Relaxed surfaces of GeSi4C5 (I-4)

Miller indices refer to the conventional cell with roughly a = 7.0 Å, c = 4.4 Å. A slab's termination, or an adsorbate's site, needn't be the most stable one. Unless it was free, the lattice is the bulk crystal's, which may come from another functional.

A (120) slab (35 C, 7 Ge and 28 Si atoms), relaxed in r2SCAN:
70
Lattice="4.3988 0 0 0 15.546 0 0 0 23.3311" pbc="T T F"
C 1.229 0.018 6.946
C 1.164 3.117 7.045
C 1.11 9.265 6.996
C 1.094 12.484 6.999
C 1.179 6.211 7.057
Si 2.015 1.576 7.242
Ge 2.024 10.878 7.193
Si 2.003 13.996 7.227
Si 2.013 4.661 7.266
Si 2.013 7.757 7.267
Ge 0.022 0.001 8.496
C 3.313 1.61 8.548
Si 0.025 3.115 8.499
C 3.392 4.673 8.489
Si 0.024 6.233 8.497
C 3.346 7.773 8.549
Si 0.03 9.315 8.501
Si 0.023 12.429 8.508
C 3.308 13.937 8.532
C 3.391 10.873 8.581
Si 2.214 1.557 10.134
C 1.069 3.058 10.108
Ge 2.213 4.667 10.13
C 1.064 6.272 10.111
Si 2.208 7.773 10.117
C 1.154 9.333 10.056
Si 2.216 10.892 10.111
C 1.115 12.435 10.102
Si 2.219 13.977 10.12
C 1.164 15.54 10.15
Si 0.027 12.433 11.649
C 3.375 13.995 11.609
Si 0.035 0.012 11.656
C 3.33 1.555 11.666
Si 0.035 3.097 11.675
C 3.375 4.66 11.722
Si 0.027 6.223 11.682
C 3.281 7.723 11.667
Ge 0.028 9.328 11.666
C 3.281 10.932 11.664
C 1.069 0.051 13.223
Si 2.214 1.553 13.197
C 1.164 3.116 13.181
Si 2.219 4.678 13.212
C 1.115 6.22 13.229
Si 2.216 7.763 13.22
Si 2.208 10.882 13.214
C 1.064 12.383 13.22
Ge 2.213 13.988 13.201
C 1.154 9.322 13.276
C 3.313 1.499 14.783
Ge 0.022 3.108 14.835
C 3.308 4.718 14.799
Si 0.023 6.226 14.823
C 3.391 7.782 14.751
Si 0.03 9.34 14.831
C 3.346 10.882 14.782
Si 0.024 12.422 14.834
C 3.392 13.982 14.842
Si 0.025 15.54 14.832
Si 2.015 1.533 16.089
Si 2.003 4.659 16.105
Ge 2.024 7.777 16.138
Si 2.013 10.898 16.064
Si 2.013 13.994 16.065
C 1.094 6.171 16.332
C 1.11 9.39 16.335
C 1.179 12.445 16.274
C 1.164 15.538 16.286
C 1.229 3.091 16.385

A (312) slab (35 C, 7 Ge and 28 Si atoms), relaxed in r2SCAN with the first 30 atoms held:
70
Lattice="5.3856 0 0 1.7929 12.6949 0 0 0 23.3449" pbc="T T F"
Ge 0 0 10.115
C 5.377 1.973 10.118
Si 3.579 2.542 10.11
Si 1.791 5.066 10.118
C 1.766 6.952 10.06
Si 5.39 7.625 10.108
C 5.384 9.521 10.115
Si 3.597 10.156 10.124
C 3.653 12.038 10.106
C 3.561 4.427 10.175
C 2.664 1.874 11.615
Si 0.903 2.548 11.663
C 0.896 4.444 11.67
Si 4.495 5.079 11.679
C 4.551 6.961 11.661
Ge 2.691 7.617 11.67
C 2.683 9.59 11.673
Si 6.27 10.16 11.665
C 6.252 12.044 11.73
Si 4.482 12.684 11.673
Si 0.008 0.001 13.234
C 5.449 1.883 13.216
Ge 3.589 2.54 13.225
C 3.581 4.513 13.228
Si 1.782 5.082 13.22
Si 5.38 7.606 13.228
C 5.355 9.492 13.17
Si 3.594 10.165 13.217
C 3.587 12.061 13.225
C 1.764 6.967 13.285
C 3.519 4.377 6.945
C 1.756 6.936 7.037
C 5.421 9.482 6.993
C 3.549 12.108 7.01
C 5.331 1.884 7.069
Si 1.97 5.184 7.237
Ge 3.738 10.264 7.195
Si 0.153 0.135 7.251
Si 3.739 2.644 7.255
Si 5.573 7.734 7.252
Si 0.894 2.531 8.515
C 0.93 4.399 8.541
Ge 4.483 5.072 8.509
C 4.447 7.027 8.537
Si 2.666 7.609 8.506
Si 6.267 10.136 8.506
C 6.221 12.01 8.475
Si 4.479 12.692 8.497
C 2.66 1.879 8.551
C 2.633 9.481 8.595
C 0.839 4.394 14.745
Si 0.883 2.525 14.832
Si 4.481 5.078 14.822
C 4.458 6.96 14.8
Si 2.689 7.605 14.844
C 2.718 9.479 14.783
Ge 6.27 10.15 14.83
C 6.236 12.104 14.803
Si 4.456 12.691 14.839
C 2.631 1.869 14.868
Si 0.17 0.131 16.08
Si 3.772 2.649 16.091
Ge 1.941 5.186 16.14
Si 5.531 7.742 16.1
Si 3.747 10.264 16.097
C 5.352 1.877 16.298
C 3.625 4.405 16.318
C 1.759 7.029 16.34
C 3.525 12.014 16.29
C 5.301 9.474 16.397

A (121) slab (25 C, 5 Ge and 20 Si atoms), relaxed in r2SCAN with the first 10 atoms held:
50
Lattice="5.3856 0 0 2.6946 7.7745 0 0 0 24.7291" pbc="T T F"
C 2.721 1.5 12.028
C 5.322 3.102 12.036
C 2.723 4.726 12.042
C 0.008 0.004 12.127
C 5.387 6.22 12.058
Si 4.483 1.548 12.701
Ge 1.796 3.111 12.693
Si 4.493 4.669 12.681
Si 7.174 6.229 12.693
Si 4.501 7.771 12.696
C 2.646 6.287 6.802
Ge 1.684 4.671 6.895
Si 4.381 0.026 7.004
C 2.528 3.053 7.014
C 5.188 1.579 7.058
Si 1.534 1.619 7.659
Si 4.23 3.046 7.683
C 2.702 0.009 7.846
Si 4.239 6.226 7.769
C 5.374 4.653 7.868
C 6.141 4.687 9.448
C 6.066 7.771 9.418
C 1.001 1.679 9.543
C 3.622 6.176 9.548
C 3.665 3.067 9.564
Ge 5.367 0.037 10.04
Si 2.687 4.643 10.042
Si 2.721 1.58 10.173
Si 5.404 3.122 10.176
Si 5.352 6.217 10.2
C 1.822 0.065 14.598
C 4.491 1.562 14.616
C 4.507 4.602 14.582
C 7.113 6.218 14.597
C 1.805 3.113 14.693
Si 3.588 0.028 15.226
Si 0.894 1.569 15.244
Si 6.28 4.658 15.224
Ge 3.589 6.212 15.219
Si 3.592 3.095 15.28
C 0.856 1.558 17.186
C 3.583 3.16 17.177
C 6.285 4.652 17.177
C 6.29 7.734 17.158
C 3.583 6.209 17.307
Si 5.347 3.109 17.439
Si 5.373 0.001 17.468
Si 5.391 6.202 17.464
Si 2.678 4.618 18.027
Ge 2.694 1.59 18.241

A (100) slab (30 C, 6 Ge and 24 Si atoms), relaxed in r2SCAN with the first 24 atoms held:
60
Lattice="6.9524 0 0 0 8.7976 0 0 0 24.3285" pbc="T T F"
Ge 3.476 2.199 10.426
C 0 3.299 10.426
Ge 3.476 6.598 10.426
C 0 7.698 10.426
Si 1.379 0.003 11.118
C 4.911 1.055 11.149
Si 1.379 4.402 11.118
C 4.911 5.453 11.149
Si 6.261 2.196 11.805
Si 6.261 6.595 11.805
C 2.753 3.344 11.861
C 2.753 7.743 11.861
C 0.723 1.145 12.468
Si 4.168 4.396 12.523
C 0.723 5.544 12.468
Si 4.168 8.795 12.523
Si 2.097 2.202 13.211
C 5.518 3.254 13.179
Si 2.097 6.601 13.211
C 5.518 7.653 13.179
Ge 0 0 13.902
C 3.476 1.1 13.902
Ge 0 4.399 13.902
C 3.476 5.498 13.902
Ge 6.58 8.322 6.992
C 2.961 1.756 7.394
C 2.119 2.8 7.742
C 1.266 7.746 7.7
Si 4.712 2.193 7.845
Si 4.767 6.402 7.79
C 6.186 1.176 8.236
Si 2.588 0.04 8.287
Si 2.948 4.501 8.305
C 6.208 5.561 8.43
C 4.119 7.816 8.912
Si 0.704 2.183 8.987
Si 0.683 6.565 8.964
C 4.29 3.437 9.082
Si 5.658 4.449 9.743
C 2.036 5.437 9.672
Si 5.553 8.787 9.719
C 2.007 1.061 9.764
Si 4.771 2.248 14.588
Si 4.875 6.59 14.605
C 1.469 7.658 14.564
C 1.44 3.239 14.657
C 6.139 1.239 15.25
Si 2.772 8.778 15.342
Si 2.793 4.368 15.363
C 6.311 5.616 15.41
C 4.219 3.362 15.896
Si 0.529 2.302 16.025
Si 0.888 6.638 16.042
C 4.244 7.774 16.096
Si 5.655 4.21 16.539
Si 5.719 8.791 16.485
C 1.359 0.6 16.588
C 2.211 5.547 16.63
C 0.517 8.353 16.936
Ge 3.85 6.124 17.332

A (001) slab (25 C, 5 Ge and 20 Si atoms), relaxed in r2SCAN with the first 15 atoms held:
50
Lattice="6.9524 0 0 0 6.9524 0 0 0 24.897" pbc="T T F"
C 1.434 0.723 11.349
C 5.518 6.229 11.349
C 4.199 2.042 11.439
C 0 3.476 11.394
C 2.753 4.911 11.439
Ge 0 0 12.494
Si 2.785 1.379 12.491
Si 5.573 2.785 12.497
Si 1.379 4.168 12.497
Si 4.168 5.573 12.491
C 2.042 2.753 13.548
C 4.911 4.199 13.548
C 3.476 0 13.593
C 6.229 1.434 13.638
C 0.723 5.518 13.638
C 0.919 1.496 7.234
C 0.335 2.733 7.253
C 3.83 2.869 7.292
C 3.263 4.126 7.291
Ge 6.694 6.92 7.983
Si 2.671 1.538 8.051
Si 5.57 2.797 8.083
Si 1.495 4.03 8.069
Si 4.359 5.557 8.075
C 3.441 0.02 9.033
C 0.761 5.512 9.079
C 5.045 4.236 9.215
C 6.118 1.4 9.267
C 2.048 2.76 9.324
Si 2.091 6.268 10.212
Si 4.798 0.682 10.294
Si 0.643 2.077 10.317
Ge 3.528 3.495 10.333
Si 6.346 4.877 10.3
Si 4.873 0.656 14.659
Si 0.716 2.064 14.69
Ge 3.5 3.489 14.705
Si 6.248 4.867 14.741
Si 2.056 6.287 14.687
C 1.421 0.721 15.751
C 4.24 2.02 15.771
C 0.003 3.479 15.85
C 2.734 4.951 15.833
C 5.497 6.229 15.799
Si 5.793 2.298 16.716
Si 3.936 5.998 16.804
Si 2.809 1.394 16.865
Si 1.577 3.905 16.86
Ge 0.001 0.069 17.158
C 2.471 2.813 17.868

A (130) slab (50 C, 10 Ge and 40 Si atoms), relaxed in r2SCAN:
100
Lattice="4.3988 0 0 0 21.9853 0 0 0 24.8926" pbc="T T F"
C 1.073 12.924 7.435
Si 0.062 0.2 7.54
C 3.542 1.757 7.478
Si 1.747 11.275 7.507
C 4.027 20.382 7.61
C 3.41 4.87 7.789
Si 1.861 14.474 7.847
C 0.947 16.006 7.803
Si 4.326 3.329 7.857
Ge 1.834 17.672 7.99
Ge 4.288 6.506 8.143
C 3.41 8.171 8.165
C 0.741 19.566 8.253
Si 0.025 9.683 8.427
C 3.281 11.192 8.565
Si 2.359 20.569 8.57
C 1.417 0.192 8.748
Si 4.265 12.781 8.824
Si 2.375 1.73 8.931
C 3.197 14.311 9.117
C 1.254 3.233 9.152
Si 2.316 4.785 9.281
Si 4.257 15.872 9.282
C 1.274 6.343 9.527
C 3.199 17.434 9.571
Si 2.29 7.925 9.652
Si 4.308 18.928 9.898
C 1.104 9.399 9.95
Ge 2.155 11.012 10.222
C 3.252 20.393 10.206
C 0.955 12.599 10.425
Ge 0.09 21.958 10.352
C 3.367 1.575 10.547
Si 0.109 3.06 10.722
Si 2.072 14.093 10.67
C 3.441 4.611 10.834
C 1.007 15.651 10.834
Si 0.097 6.159 11.066
Si 2.1 17.164 11.119
C 3.356 7.681 11.253
C 1.048 18.688 11.393
Si 0.028 9.2 11.472
C 3.345 10.763 11.744
Si 2.183 20.21 11.687
C 1.189 21.76 11.948
Si 4.332 12.328 11.974
Si 2.287 1.315 12.096
C 3.158 13.806 12.206
C 1.162 2.811 12.266
Ge 2.323 4.397 12.446
Ge 4.303 15.39 12.446
C 1.162 5.983 12.626
C 3.158 16.974 12.686
Si 2.287 7.479 12.797
C 1.189 9.019 12.944
Si 4.332 18.451 12.919
C 3.345 20.016 13.149
Si 2.183 10.57 13.206
Si 0.028 21.579 13.421
C 1.048 12.091 13.5
C 3.356 1.113 13.64
Si 0.097 2.635 13.826
Si 2.1 13.615 13.774
C 3.441 4.183 14.059
C 1.007 15.128 14.059
Si 0.109 5.735 14.171
Si 2.072 16.687 14.222
C 3.367 7.22 14.345
Ge 0.09 8.821 14.541
C 0.955 18.181 14.468
C 3.252 10.386 14.687
Ge 2.155 19.767 14.671
C 1.104 21.38 14.942
Si 4.308 11.851 14.994
Si 2.29 0.869 15.241
C 3.199 13.345 15.322
C 1.274 2.451 15.366
Si 2.316 4.009 15.612
Si 4.257 14.907 15.61
C 1.254 5.561 15.74
C 3.197 16.468 15.775
Si 2.375 7.064 15.961
C 1.417 8.602 16.144
Si 4.265 17.999 16.069
Si 2.359 10.21 16.322
C 3.281 19.587 16.327
Si 0.025 21.096 16.465
C 0.741 11.214 16.639
C 3.41 0.624 16.728
Ge 4.288 2.288 16.749
Ge 1.834 13.107 16.903
Si 4.326 5.465 17.036
Si 1.861 16.306 17.045
C 3.41 3.924 17.103
C 0.947 14.773 17.089
C 4.027 10.398 17.283
C 3.542 7.038 17.415
Si 0.062 8.594 17.353
Si 1.747 19.505 17.385
C 1.073 17.856 17.457

A (101) slab (30 C, 6 Ge and 24 Si atoms), relaxed in r2SCAN with the first 24 atoms held:
60
Lattice="5.3856 0 0 -1.7964 10.6204 0 0 0 25.2522" pbc="T T F"
C 0.962 4.685 10.667
C 0.064 9.995 10.667
Ge 0 0 10.868
Ge -0.898 5.31 10.868
C -0.008 1.885 11.449
C -0.907 7.195 11.449
Si 3.579 2.432 11.607
Si 2.681 7.742 11.607
C 3.561 4.215 12.222
C 2.663 9.525 12.222
Si 1.791 4.843 12.354
Si 0.892 10.154 12.354
C 2.664 1.353 12.851
C 1.766 6.663 12.851
Si 0.903 1.983 13.093
Si 0.005 7.293 13.093
C 0.896 3.794 13.656
C -0.002 9.104 13.656
Si 4.495 4.398 13.85
Si 3.597 9.708 13.85
C 0.064 0.893 14.384
C -0.835 6.203 14.384
Ge 3.589 1.518 14.585
Ge 2.691 6.828 14.585
C 2.321 2.449 7.39
Ge 0.929 3.746 7.358
C 1.904 1.097 7.735
C 0.865 5.609 7.688
Si 0.152 0.979 8.125
Si -0.737 6.226 8.141
C -0.214 2.699 8.506
C -0.925 7.97 8.492
Si 3.45 3.234 8.647
Si 2.867 8.594 8.886
C 3.496 5.092 9.036
C 2.664 10.409 9.051
Si 2.694 0.5 9.332
Si 1.774 5.755 9.292
C 1.76 7.567 9.913
C 2.677 2.258 10.036
Si 0.898 2.881 10.145
Si -0.007 8.207 10.091
C 3.597 3.398 15.167
C 2.651 8.689 15.171
Si 1.789 3.937 15.315
Si 0.862 9.225 15.39
C 1.705 5.769 15.921
C 2.625 0.396 15.951
Si 0.884 1.049 16.134
Si -0.056 6.418 16.114
C 0.844 2.866 16.581
C -0.057 8.18 16.575
Si 3.776 9.014 16.613
Si 4.512 3.527 16.898
C 5.341 0.001 17.329
Si 3.754 0.769 17.347
C 4.423 5.327 17.279
Si 2.697 5.477 17.456
C 3.586 2.4 18.028
Ge 1.971 3.304 18.13

A (110) slab (30 C, 6 Ge and 24 Si atoms), relaxed in r2SCAN with the first 28 atoms held:
60
Lattice="5.3856 0 0 1.7929 8.0305 0 0 0 29.1512" pbc="T T F"
C 5.412 3.676 11.363
C 3.616 7.691 11.363
Ge 4.487 2.008 11.866
Ge 2.691 6.023 11.866
C 2.627 2.43 12.369
C 6.217 6.445 12.369
Si 1.799 0.808 12.86
Si 5.388 4.823 12.86
C 5.414 1.168 13.392
C 3.618 5.183 13.392
Si 2.683 3.607 13.838
Si 6.272 7.622 13.838
C 2.693 0 14.324
C 0.896 4.015 14.324
Si 5.396 2.411 14.81
Si 3.6 6.426 14.81
C 3.598 2.765 15.257
C 1.801 6.78 15.257
Si 2.686 1.205 15.788
Si 6.276 5.22 15.788
C 0.925 1.668 16.279
C 4.514 5.683 16.279
Ge 0 0 16.782
Ge 3.589 4.015 16.782
C 3.526 0.422 17.285
C 1.729 4.437 17.285
Si 0.901 2.816 17.776
Si 4.49 6.831 17.776
Ge 0.09 0.403 6.985
C 3.631 0.387 7.519
Si 0.918 3.175 8.192
Si 4.544 7.053 8.183
C 2.718 7.094 8.363
C 4.558 3.19 8.508
Si 3.605 1.648 8.841
Si 1.766 5.515 8.919
C 1.817 1.998 9.385
C 5.392 5.996 9.418
Si 0.889 0.401 9.88
Si 4.471 4.407 9.862
C 4.492 0.769 10.335
C 2.698 4.764 10.364
Si 1.783 3.207 10.89
Si 5.393 7.25 10.886
C 4.528 3.131 18.342
C 2.737 7.214 18.321
Si 1.801 5.654 18.712
Si 3.588 1.539 18.861
C 5.402 6.012 19.142
C 1.743 1.976 19.3
Si 4.568 4.436 19.68
Si 0.793 0.384 19.858
C 4.41 0.645 20.23
C 2.832 4.709 20.168
Si 1.766 3.304 20.559
Si 5.251 7.174 20.681
C 5.753 4.361 21.214
C 3.527 7.56 21.201
C 6.036 5.625 21.637
Ge 2.579 6.039 21.618
